Relaxed structures: P21 HfZrO4(001) [ferroelectric hafnia (100)] on P-3m1 Ge2Sb2Te5(0001)

3 cells of HfZrO4(001) on 5 of Ge2Sb2Te5(0001), with [110] along [1-100]; the film is strained by +2.9% and −1.0% in the plane and −0.4% along its normal. The learned potential PET-MAD placed the film on the substrate, for up to three pairs of terminations. DFT then relaxed up to 6 Å on each side of the interface, with the rest of the substrate held and the rest of the film rigid, and the same atoms of each slab alone.

The strained slab of P21 HfZrO4(001) [ferroelectric hafnia (100)] alone (24 Hf, 96 O and 24 Zr atoms), relaxed in r2SCAN+rVV10:
144
Lattice="0 7.3495 0 -10.6082 -3.6748 0 0 0 33.6" pbc="T T F"
O -8.197 0.584 6.616
O -1.125 0.584 6.617
O -4.661 4.259 6.617
O -4.606 0.702 6.798
O -8.142 4.377 6.797
O -1.07 4.376 6.798
Hf -10.012 -3.047 7.578
Hf -6.476 0.627 7.578
Hf -2.94 4.302 7.578
Hf -9.913 0.628 7.714
Hf -2.841 0.628 7.715
Hf -6.377 4.303 7.714
O -6.126 -1.15 8.405
O -9.662 2.524 8.405
O -2.59 2.524 8.405
O -9.902 -1.283 8.604
O -6.366 2.392 8.604
O -2.83 6.067 8.604
O -8.12 0.561 9.187
O -1.047 0.561 9.187
O -4.584 4.236 9.187
O -4.221 0.722 9.504
O -7.757 4.397 9.504
O -0.685 4.397 9.504
Zr -4.594 -1.269 10.114
Zr -8.13 2.406 10.114
Zr -1.058 2.406 10.114
Zr -8.174 -1.16 10.374
Zr -4.638 2.514 10.374
Zr -1.102 6.189 10.374
O -6.276 -0.592 11.01
O -9.812 3.083 11.01
O -2.74 3.083 11.01
O -10.034 -1.082 11.402
O -6.498 2.593 11.402
O -2.962 6.268 11.402
O -8.282 0.785 11.731
O -1.21 0.785 11.731
O -4.746 4.459 11.731
O -8.014 -2.413 12.174
O -4.478 1.261 12.174
O -0.942 4.936 12.174
Hf -9.972 -2.991 12.728
Hf -6.436 0.683 12.728
Hf -2.9 4.358 12.728
Hf -9.867 0.546 13.053
Hf -2.795 0.546 13.053
Hf -6.331 4.221 13.053
O -5.807 -1.074 13.577
O -9.343 2.601 13.577
O -2.271 2.601 13.577
O -9.801 -1.342 14.075
O -6.265 2.333 14.075
O -2.729 6.008 14.075
O -8.035 0.5 14.278
O -0.963 0.5 14.278
O -4.499 4.174 14.278
O -4.015 0.765 14.787
O -7.551 4.44 14.787
O -0.479 4.44 14.787
Zr -4.572 -1.29 15.327
Zr -8.108 2.385 15.327
Zr -1.036 2.385 15.327
Zr -8.206 -1.161 15.645
Zr -4.67 2.514 15.645
Zr -1.133 6.189 15.645
O -6.248 -0.538 16.208
O -9.784 3.137 16.208
O -2.712 3.137 16.208
O -10.052 -1.071 16.72
O -6.516 2.604 16.72
O -2.98 6.279 16.72
O -8.289 0.773 16.903
O -1.216 0.773 16.903
O -4.753 4.448 16.903
O -8.014 -2.414 17.397
O -4.478 1.26 17.397
O -0.942 4.935 17.397
Hf -9.971 -2.992 17.951
Hf -6.435 0.682 17.951
Hf -2.899 4.357 17.951
Hf -9.866 0.545 18.276
Hf -2.794 0.545 18.276
Hf -6.33 4.22 18.276
O -5.806 -1.075 18.8
O -9.342 2.6 18.8
O -2.27 2.6 18.8
O -9.8 -1.343 19.298
O -6.264 2.332 19.298
O -2.728 6.007 19.298
O -8.034 0.499 19.501
O -0.962 0.499 19.501
O -4.498 4.174 19.501
O -4.014 0.764 20.01
O -7.55 4.439 20.01
O -0.478 4.439 20.01
Zr -4.572 -1.29 20.55
Zr -8.108 2.384 20.55
Zr -1.036 2.385 20.55
Zr -8.205 -1.161 20.868
Zr -4.669 2.513 20.868
Zr -1.133 6.188 20.868
O -6.247 -0.538 21.431
O -9.783 3.136 21.431
O -2.711 3.136 21.431
O -10.033 -1.066 21.88
O -6.497 2.609 21.88
O -2.961 6.284 21.88
O -8.273 0.78 22.216
O -1.201 0.78 22.216
O -4.737 4.455 22.216
O -8.028 -2.486 22.592
O -4.492 1.189 22.592
O -0.956 4.864 22.592
Hf -9.944 -2.976 23.208
Hf -6.408 0.699 23.208
Hf -2.872 4.374 23.208
Hf -9.878 0.587 23.506
Hf -2.806 0.587 23.506
Hf -6.342 4.262 23.506
O -6.054 -1.083 24.124
O -9.591 2.592 24.124
O -2.518 2.592 24.124
O -9.825 -1.276 24.397
O -6.289 2.399 24.397
O -2.753 6.074 24.397
O -8.104 0.602 24.96
O -1.032 0.602 24.96
O -4.568 4.276 24.96
O -4.254 0.686 25.204
O -7.79 4.361 25.204
O -0.718 4.361 25.204
Zr -4.53 -1.195 25.914
Zr -8.066 2.48 25.914
Zr -0.994 2.48 25.914
Zr -8.136 -1.181 26
Zr -4.6 2.493 26
Zr -1.064 6.168 26
O -6.293 -1.103 26.858
O -9.829 2.572 26.858
O -2.757 2.572 26.858
O -9.858 -1.237 26.991
O -6.322 2.438 26.991
O -2.786 6.113 26.991

The interface (20 Ge, 24 Hf, 96 O, 20 Sb, 50 Te and 24 Zr atoms), relaxed in r2SCAN+rVV10:
234
Lattice="0 7.3495 0 -10.6082 -3.6748 0 0 0 69.12" pbc="T T F"
Te -8.483 -2.448 7.416
Te -10.605 1.227 7.416
Te -6.362 1.227 7.416
Te -2.118 1.227 7.416
Te -4.24 4.902 7.416
Sb -10.603 -3.671 9.122
Sb -8.481 0.004 9.122
Sb -4.238 0.004 9.122
Sb -6.359 3.679 9.122
Sb -2.116 3.679 9.122
Te -10.606 -1.223 11.138
Te -6.363 -1.223 11.138
Te -8.485 2.452 11.138
Te -4.241 2.452 11.138
Te -2.12 6.127 11.138
Ge -8.486 -2.45 12.798
Ge -6.365 1.225 12.798
Ge -2.122 1.225 12.798
Ge -4.243 4.9 12.798
Ge 0 4.9 12.798
Te -8.486 0 14.517
Te -4.243 0 14.517
Te 0 0 14.517
Te -6.365 3.675 14.517
Te -2.122 3.675 14.517
Ge -6.365 -1.225 16.235
Ge -8.486 2.45 16.235
Ge -4.243 2.45 16.235
Ge 0 2.45 16.235
Ge -2.122 6.125 16.235
Te -8.486 -2.45 17.895
Te -6.365 1.225 17.895
Te -2.122 1.225 17.895
Te -4.243 4.9 17.895
Te 0 4.9 17.895
Sb -8.486 0 19.924
Sb -4.243 0 19.924
Sb 0 0 19.924
Sb -6.365 3.675 19.924
Sb -2.122 3.675 19.924
Te -6.365 -1.225 21.627
Te -8.486 2.45 21.627
Te -4.243 2.45 21.627
Te 0 2.45 21.627
Te -2.122 6.125 21.627
Te -8.486 -2.45 24.737
Te -6.365 1.225 24.737
Te -2.122 1.225 24.737
Te -4.243 4.9 24.737
Te 0 4.9 24.737
Sb -8.486 0 26.44
Sb -4.243 0 26.44
Sb 0 0 26.44
Sb -6.365 3.675 26.44
Sb -2.122 3.675 26.44
Te -6.365 -1.225 28.469
Te -8.486 2.45 28.469
Te -4.243 2.45 28.469
Te 0 2.45 28.469
Te -2.122 6.125 28.469
Ge -8.486 -2.45 30.128
Ge -6.365 1.225 30.128
Ge -2.122 1.225 30.128
Ge -4.243 4.9 30.128
Ge 0 4.9 30.128
Te -8.486 0 31.847
Te -4.243 0 31.847
Te 0 0 31.847
Te -6.365 3.675 31.847
Te -2.122 3.675 31.847
Ge -6.365 -1.225 33.566
Ge -8.486 2.45 33.566
Ge -4.243 2.45 33.566
Ge 0 2.45 33.566
Ge -2.122 6.125 33.566
Te -8.487 -2.457 35.227
Te -10.606 1.206 35.23
Te -6.353 1.239 35.237
Te -2.142 1.238 35.232
Te -4.26 4.901 35.262
Sb -8.501 0.068 37.248
Sb -2.093 3.764 37.248
Sb -0.006 0.046 37.252
Sb -4.237 0.081 37.281
Sb -6.401 3.767 37.26
Te -10.569 -1.228 38.902
Te -4.252 2.512 38.923
Te -6.35 -1.178 38.977
Te -8.575 2.453 38.953
Te -2.112 6.174 38.977
O -4.112 0.442 41.347
O -0.561 4.21 41.342
O -7.645 4.245 41.351
O -0.392 0.628 41.55
O -7.444 0.691 41.546
O -3.901 4.297 41.557
Zr -7.546 -1.295 42.205
Zr -4.05 2.273 42.193
Zr -0.509 6.006 42.218
Zr -4.039 -1.282 42.446
Zr -0.501 2.437 42.432
Zr -7.592 2.481 42.44
O -9.239 -0.844 43.111
O -5.712 2.827 43.11
O -2.179 6.485 43.149
O -2.383 2.414 43.327
O -5.916 -1.234 43.39
O -9.464 2.448 43.384
O -4.143 0.646 43.911
O -7.671 4.289 43.921
O -0.602 4.281 43.912
O -7.463 1.052 44.246
O -0.388 1.065 44.249
O -3.928 4.716 44.263
Hf -9.389 0.587 44.85
Hf -2.322 0.595 44.843
Hf -5.858 4.258 44.859
Hf -9.295 -3.162 45.161
Hf -5.76 0.513 45.159
Hf -2.218 4.204 45.166
O -8.817 -1.163 45.72
O -5.29 2.508 45.728
O -1.743 6.192 45.727
O -5.705 -1.401 46.119
O -9.24 2.275 46.116
O -2.173 2.284 46.105
O -3.917 0.439 46.461
O -7.458 4.116 46.467
O -0.383 4.116 46.466
O -10.51 -2.982 46.914
O -6.974 0.693 46.914
O -3.438 4.368 46.914
Zr -7.532 -1.361 47.454
Zr -3.996 2.313 47.454
Zr -0.46 5.988 47.454
Zr -4.093 -1.232 47.773
Zr -7.629 2.442 47.773
Zr -0.557 2.442 47.773
O -9.207 -0.61 48.336
O -2.135 -0.61 48.336
O -5.671 3.065 48.336
O -5.939 -1.143 48.848
O -9.475 2.532 48.848
O -2.403 2.532 48.848
O -4.176 0.701 49.031
O -7.712 4.376 49.031
O -0.64 4.376 49.031
O -7.437 1.189 49.524
O -0.365 1.189 49.524
O -3.901 4.863 49.524
Hf -9.394 0.611 50.078
Hf -2.322 0.611 50.078
Hf -5.858 4.285 50.078
Hf -9.29 -3.201 50.404
Hf -5.753 0.473 50.404
Hf -2.217 4.148 50.404
O -8.765 -1.147 50.928
O -5.229 2.528 50.928
O -1.693 6.203 50.928
O -5.687 -1.415 51.426
O -9.223 2.26 51.426
O -2.151 2.26 51.426
O -3.921 0.427 51.629
O -7.457 4.102 51.629
O -0.385 4.102 51.629
O -10.509 -2.982 52.138
O -6.973 0.692 52.138
O -3.437 4.367 52.138
Zr -7.531 -1.362 52.678
Zr -3.995 2.312 52.678
Zr -0.459 5.987 52.678
Zr -4.092 -1.233 52.996
Zr -7.628 2.441 52.996
Zr -0.556 2.441 52.996
O -9.206 -0.61 53.559
O -2.134 -0.61 53.559
O -5.67 3.064 53.559
O -5.938 -1.143 54.071
O -9.474 2.531 54.071
O -2.402 2.531 54.071
O -4.175 0.7 54.254
O -7.711 4.375 54.254
O -0.639 4.375 54.254
O -7.436 1.188 54.748
O -0.364 1.188 54.748
O -3.9 4.862 54.748
Hf -9.393 0.61 55.302
Hf -2.321 0.61 55.302
Hf -5.857 4.285 55.302
Hf -9.289 -3.202 55.627
Hf -5.753 0.472 55.627
Hf -2.217 4.147 55.627
O -8.765 -1.148 56.151
O -5.229 2.527 56.151
O -1.693 6.202 56.151
O -5.673 -1.405 56.588
O -9.209 2.269 56.588
O -2.137 2.269 56.588
O -3.933 0.439 56.949
O -7.469 4.114 56.949
O -0.397 4.114 56.949
O -10.543 -3.018 57.358
O -7.007 0.657 57.358
O -3.471 4.332 57.358
Zr -7.533 -1.325 57.927
Zr -3.997 2.35 57.927
Zr -0.461 6.025 57.927
Zr -4.086 -1.268 58.218
Zr -7.622 2.407 58.218
Zr -0.55 2.407 58.218
O -9.236 -0.793 58.867
O -5.7 2.881 58.867
O -2.164 6.556 58.867
O -5.888 -1.359 59.15
O -9.424 2.316 59.15
O -2.352 2.316 59.15
O -4.17 0.556 59.77
O -7.706 4.231 59.77
O -0.634 4.231 59.77
O -7.454 0.886 59.978
O -0.382 0.886 59.978
O -3.917 4.561 59.978
Hf -9.34 0.604 60.648
Hf -2.268 0.604 60.648
Hf -5.804 4.278 60.648
Hf -9.326 -3.145 60.929
Hf -5.79 0.529 60.929
Hf -2.254 4.204 60.929
O -9.25 -1.203 61.582
O -5.714 2.472 61.582
O -2.178 6.147 61.582
O -5.852 -1.315 61.733
O -9.388 2.36 61.733
O -2.316 2.36 61.733

The strained slab of P21 HfZrO4(001) [ferroelectric hafnia (100)] alone (24 Hf, 96 O and 24 Zr atoms), relaxed in r2SCAN+rVV10:
144
Lattice="0 7.3495 0 -10.6082 -3.6748 0 0 0 33.6" pbc="T T F"
O -3.957 0.463 6.582
O -7.542 0.521 6.739
O -0.731 1.729 6.747
O -0.239 5.412 6.673
O -8.54 4.09 6.862
O -3.027 4.098 6.971
Zr -0.893 3.638 7.408
Zr -0.132 7.269 7.527
Zr -7.82 -1.413 7.567
Zr -3.888 2.141 7.614
Zr -3.802 -1.279 7.662
Zr -7.671 2.203 7.707
O -5.806 -1.544 8.124
O -5.733 2.839 8.112
O -9.445 -0.565 8.327
O -2.026 -0.527 8.304
O -9.33 2.536 8.912
O -2.428 2.495 8.976
O -4.168 0.522 9.159
O -7.662 4.594 9.245
O -0.704 4.438 9.263
O -7.408 0.913 9.443
O -0.284 0.862 9.482
O -3.848 4.876 9.496
Hf -5.786 4.388 9.97
Hf -9.455 0.585 10.115
Hf -2.241 0.575 10.118
Hf -5.731 0.622 10.511
Hf -9.222 4.125 10.525
Hf -2.24 4.108 10.513
O -5.232 2.604 10.892
O -8.849 -1.137 11.036
O -1.777 6.194 11.055
O -5.715 -1.363 11.294
O -9.191 2.229 11.496
O -2.121 2.22 11.513
O -0.406 4.121 11.748
O -3.965 0.477 11.767
O -7.422 4.117 11.761
O -10.505 -2.974 12.211
O -6.968 0.701 12.211
O -3.432 4.376 12.211
Zr -7.526 -1.354 12.751
Zr -3.99 2.321 12.751
Zr -0.454 5.996 12.751
Zr -4.087 -1.225 13.069
Zr -7.623 2.45 13.069
Zr -0.551 2.45 13.069
O -9.202 -0.602 13.632
O -2.13 -0.602 13.632
O -5.665 3.073 13.632
O -5.934 -1.135 14.144
O -9.47 2.54 14.144
O -2.397 2.54 14.144
O -4.17 0.709 14.327
O -7.706 4.384 14.327
O -0.634 4.384 14.327
O -7.431 1.196 14.821
O -0.359 1.196 14.821
O -3.895 4.871 14.821
Hf -9.389 0.618 15.375
Hf -2.317 0.618 15.375
Hf -5.853 4.293 15.375
Hf -9.284 -3.194 15.7
Hf -5.748 0.481 15.7
Hf -2.212 4.156 15.7
O -8.76 -1.139 16.224
O -5.224 2.536 16.224
O -1.688 6.211 16.224
O -5.682 -1.407 16.722
O -9.218 2.268 16.722
O -2.146 2.268 16.722
O -3.916 0.435 16.925
O -7.452 4.109 16.925
O -0.38 4.109 16.925
O -10.504 -2.974 17.434
O -6.968 0.7 17.434
O -3.432 4.375 17.434
Zr -7.526 -1.354 17.974
Zr -3.989 2.32 17.974
Zr -0.453 5.995 17.974
Zr -4.086 -1.226 18.292
Zr -7.622 2.449 18.292
Zr -0.55 2.449 18.292
O -9.201 -0.603 18.855
O -2.129 -0.603 18.855
O -5.665 3.072 18.855
O -5.933 -1.136 19.367
O -9.469 2.539 19.367
O -2.397 2.539 19.367
O -4.17 0.708 19.55
O -7.705 4.383 19.55
O -0.633 4.383 19.55
O -7.431 1.196 20.044
O -0.358 1.196 20.044
O -3.895 4.87 20.044
Hf -9.388 0.618 20.598
Hf -2.316 0.618 20.598
Hf -5.852 4.292 20.598
Hf -9.283 -3.195 20.923
Hf -5.747 0.48 20.923
Hf -2.211 4.155 20.923
O -8.759 -1.14 21.448
O -5.223 2.535 21.448
O -1.687 6.21 21.448
O -5.668 -1.397 21.884
O -9.204 2.277 21.884
O -2.132 2.277 21.884
O -3.927 0.447 22.245
O -7.463 4.122 22.245
O -0.391 4.122 22.245
O -10.538 -3.01 22.654
O -7.002 0.665 22.654
O -3.466 4.34 22.654
Zr -7.528 -1.317 23.224
Zr -3.992 2.358 23.224
Zr -0.456 6.033 23.224
Zr -4.08 -1.26 23.514
Zr -7.616 2.415 23.514
Zr -0.544 2.415 23.514
O -9.231 -0.786 24.163
O -5.695 2.889 24.163
O -2.159 6.564 24.163
O -5.883 -1.351 24.447
O -9.419 2.324 24.447
O -2.347 2.324 24.447
O -4.164 0.564 25.066
O -7.7 4.239 25.066
O -0.628 4.239 25.066
O -7.448 0.894 25.274
O -0.376 0.894 25.274
O -3.912 4.568 25.274
Hf -9.334 0.612 25.944
Hf -2.262 0.612 25.944
Hf -5.798 4.286 25.944
Hf -9.321 -3.137 26.226
Hf -5.785 0.537 26.226
Hf -2.248 4.212 26.226
O -9.244 -1.195 26.879
O -5.708 2.48 26.879
O -2.172 6.154 26.879
O -5.846 -1.307 27.029
O -9.382 2.368 27.029
O -2.31 2.368 27.029
